Relaxed structures: Im-3m W(100) on Pnma TiSi(210)

10 cells of W(100) on 2 of TiSi(210), with [013] along [1-20]; the film is strained by −0.1% and −2.5% in the plane and +1.1% along its normal. The learned potential PET-MAD placed the film on the substrate, for up to three pairs of terminations. DFT then relaxed up to 6 Å on each side of the interface, with the rest of the substrate held and the rest of the film rigid, and the same atoms of each slab alone.

The interface (Si40Ti40W80), relaxed in r2SCAN+rVV10:
160
Lattice="0 9.7399 0 -9.9762 0 0 0 0 38.4" pbc="T T F"
Si -9.239 1.668 7.467
Si -4.251 1.668 7.467
Si -8.221 6.538 7.467
Si -3.233 6.538 7.467
Ti -8.096 4.033 7.907
Ti -3.108 4.033 7.907
Ti -9.363 8.901 7.905
Ti -4.375 8.901 7.905
Si -5.653 3.433 8.18
Si -0.665 3.433 8.18
Si -6.817 8.303 8.179
Si -1.829 8.303 8.179
Ti -6.835 1.139 8.324
Ti -1.847 1.139 8.324
Ti -5.636 6.01 8.326
Ti -0.648 6.01 8.326
Si -8.144 9.208 10.048
Si -3.156 9.208 10.048
Ti -9.322 1.777 10.136
Ti -4.334 1.777 10.136
Si -9.316 4.338 10.05
Si -4.328 4.338 10.05
Ti -8.137 6.647 10.136
Ti -3.149 6.647 10.136
Ti -6.868 3.752 10.646
Ti -1.88 3.752 10.646
Ti -5.604 8.623 10.647
Ti -0.616 8.623 10.647
Si -6.733 1.203 10.826
Si -1.745 1.203 10.826
Si -5.738 6.073 10.826
Si -0.75 6.073 10.826
Si -8.204 2.121 12.441
Si -3.216 2.121 12.441
Si -9.254 6.991 12.441
Si -4.266 6.991 12.441
Ti -9.337 4.425 12.587
Ti -4.349 4.425 12.587
Ti -8.121 9.295 12.587
Ti -3.133 9.295 12.587
Ti -5.627 1.549 13.079
Ti -0.639 1.549 13.079
Ti -6.843 6.419 13.079
Ti -1.855 6.419 13.079
Si -5.682 8.727 13.144
Si -6.774 3.854 13.212
Si -0.724 8.724 13.247
Si -1.769 3.847 13.262
Si -4.267 9.695 14.803
Si -8.221 4.791 14.875
Si -3.223 4.808 14.881
Si -9.26 9.624 14.931
Ti -8.121 2.233 15.008
Ti -9.358 7.096 15.021
Ti -4.37 7.121 14.976
Ti -3.152 2.265 15.061
Ti -6.836 9.134 15.267
Ti -5.652 4.257 15.458
Si -0.683 1.644 15.627
Ti -0.624 4.205 15.625
Si -6.884 6.581 15.613
Ti -1.861 9.108 15.587
Si -5.693 1.693 15.654
Si -1.772 6.512 15.694
Si -3.198 7.495 17.262
Ti -4.362 9.725 17.29
Ti -8.2 4.941 17.442
Si -9.241 2.466 17.451
Ti -3.245 4.928 17.455
Si -4.379 2.582 17.578
Si -6.897 9.212 17.615
Ti -9.439 9.692 17.572
Ti -2.012 2.036 17.668
Ti -5.604 7.071 17.65
Ti -6.78 1.956 17.958
Si -5.817 4.538 17.955
Ti -0.841 6.725 18.134
Si -0.602 4.147 18.308
Si -1.977 9.347 18.524
Si -8.241 7.367 18.601
W -4.024 0.829 19.8
W -3.228 7.415 19.799
W -0.948 1.613 19.931
W -8.316 2.735 19.909
W -6.227 6.173 19.936
W -5.029 3.488 19.987
W -9.182 5.505 20.042
W -0.135 8.429 20.027
W -7.147 9.412 20.001
W -2.187 4.571 20.06
W -5.142 8.415 21.421
W -9.108 0.639 21.538
W -6.156 1.612 21.479
W -3.1 2.56 21.542
W -4.147 5.494 21.541
W -1.179 6.495 21.542
W -8.113 7.446 21.537
W -2.166 9.397 21.46
W -0.162 3.563 21.604
W -7.153 4.504 21.598
W -4.151 0.619 23.081
W -1.153 1.585 23.138
W -5.134 3.534 23.142
W -6.132 6.473 23.127
W -3.167 7.459 23.097
W -0.157 8.422 23.142
W -7.121 9.397 23.126
W -8.14 2.573 23.151
W -2.162 4.53 23.163
W -9.144 5.507 23.166
W -9.131 0.626 24.716
W -6.135 1.595 24.711
W -3.146 2.567 24.719
W -0.159 3.552 24.732
W -7.134 4.523 24.736
W -4.149 5.5 24.718
W -1.163 6.485 24.721
W -8.13 7.453 24.712
W -5.141 8.423 24.699
W -2.153 9.39 24.705
W -4.145 0.628 26.319
W -1.153 1.602 26.319
W -8.136 2.576 26.319
W -5.143 3.55 26.319
W -2.15 4.524 26.319
W -9.133 5.498 26.319
W -6.141 6.472 26.319
W -3.148 7.446 26.319
W -0.155 8.42 26.319
W -7.138 9.394 26.319
W -9.133 0.629 27.883
W -6.14 1.603 27.883
W -3.147 2.577 27.883
W -0.154 3.551 27.883
W -7.138 4.525 27.883
W -4.145 5.499 27.883
W -1.152 6.473 27.883
W -8.135 7.447 27.883
W -5.142 8.421 27.883
W -2.15 9.395 27.883
W -4.142 0.63 29.539
W -1.149 1.604 29.539
W -8.132 2.578 29.539
W -5.139 3.552 29.539
W -2.147 4.526 29.539
W -9.13 5.5 29.539
W -6.137 6.474 29.539
W -3.144 7.448 29.539
W -0.151 8.422 29.539
W -7.135 9.396 29.539
W -9.126 0.627 30.969
W -6.133 1.601 30.969
W -3.14 2.575 30.969
W -0.147 3.549 30.969
W -7.13 4.523 30.969
W -4.138 5.497 30.969
W -1.145 6.471 30.969
W -8.128 7.445 30.969
W -5.135 8.419 30.969
W -2.142 9.393 30.969

The strained slab of Im-3m W(100) alone (W80), relaxed in r2SCAN+rVV10:
80
Lattice="0 9.7399 0 -9.9762 0 0 0 0 24" pbc="T T F"
W -4.391 0.708 6.522
W -0.908 1.493 6.522
W -8.382 2.656 6.522
W -4.898 3.442 6.522
W -2.396 4.604 6.522
W -8.889 5.391 6.522
W -6.387 6.551 6.522
W -2.903 7.339 6.522
W -0.401 8.498 6.522
W -6.893 9.286 6.522
W -9.106 0.596 8.04
W -6.169 1.606 8.04
W -3.121 2.545 8.04
W -0.184 3.554 8.04
W -7.111 4.492 8.04
W -4.174 5.502 8.04
W -1.126 6.44 8.04
W -8.164 7.45 8.04
W -5.116 8.388 8.04
W -2.179 9.398 8.04
W -4.16 0.616 9.639
W -1.14 1.586 9.639
W -8.15 2.564 9.639
W -5.13 3.534 9.639
W -2.165 4.512 9.639
W -9.121 5.482 9.639
W -6.155 6.46 9.639
W -3.135 7.43 9.639
W -0.17 8.408 9.639
W -7.125 9.378 9.639
W -9.135 0.614 11.232
W -6.141 1.588 11.232
W -3.149 2.562 11.232
W -0.155 3.536 11.232
W -7.139 4.51 11.232
W -4.146 5.484 11.232
W -1.154 6.458 11.232
W -8.136 7.432 11.232
W -5.144 8.406 11.232
W -2.151 9.38 11.232
W -4.146 0.614 12.83
W -1.153 1.588 12.83
W -8.137 2.562 12.83
W -5.144 3.536 12.83
W -2.151 4.51 12.83
W -9.134 5.484 12.83
W -6.142 6.458 12.83
W -3.149 7.432 12.83
W -0.156 8.406 12.83
W -7.139 9.38 12.83
W -9.134 0.615 14.394
W -6.141 1.589 14.394
W -3.148 2.563 14.394
W -0.155 3.537 14.394
W -7.139 4.511 14.394
W -4.146 5.485 14.394
W -1.153 6.459 14.394
W -8.136 7.433 14.394
W -5.143 8.407 14.394
W -2.15 9.381 14.394
W -4.143 0.616 16.05
W -1.15 1.59 16.05
W -8.133 2.564 16.05
W -5.14 3.538 16.05
W -2.147 4.512 16.05
W -9.131 5.486 16.05
W -6.138 6.46 16.05
W -3.145 7.434 16.05
W -0.152 8.408 16.05
W -7.136 9.382 16.05
W -9.127 0.613 17.48
W -6.134 1.587 17.48
W -3.141 2.561 17.48
W -0.148 3.535 17.48
W -7.131 4.509 17.48
W -4.139 5.483 17.48
W -1.146 6.457 17.48
W -8.129 7.431 17.48
W -5.136 8.405 17.48
W -2.143 9.379 17.48
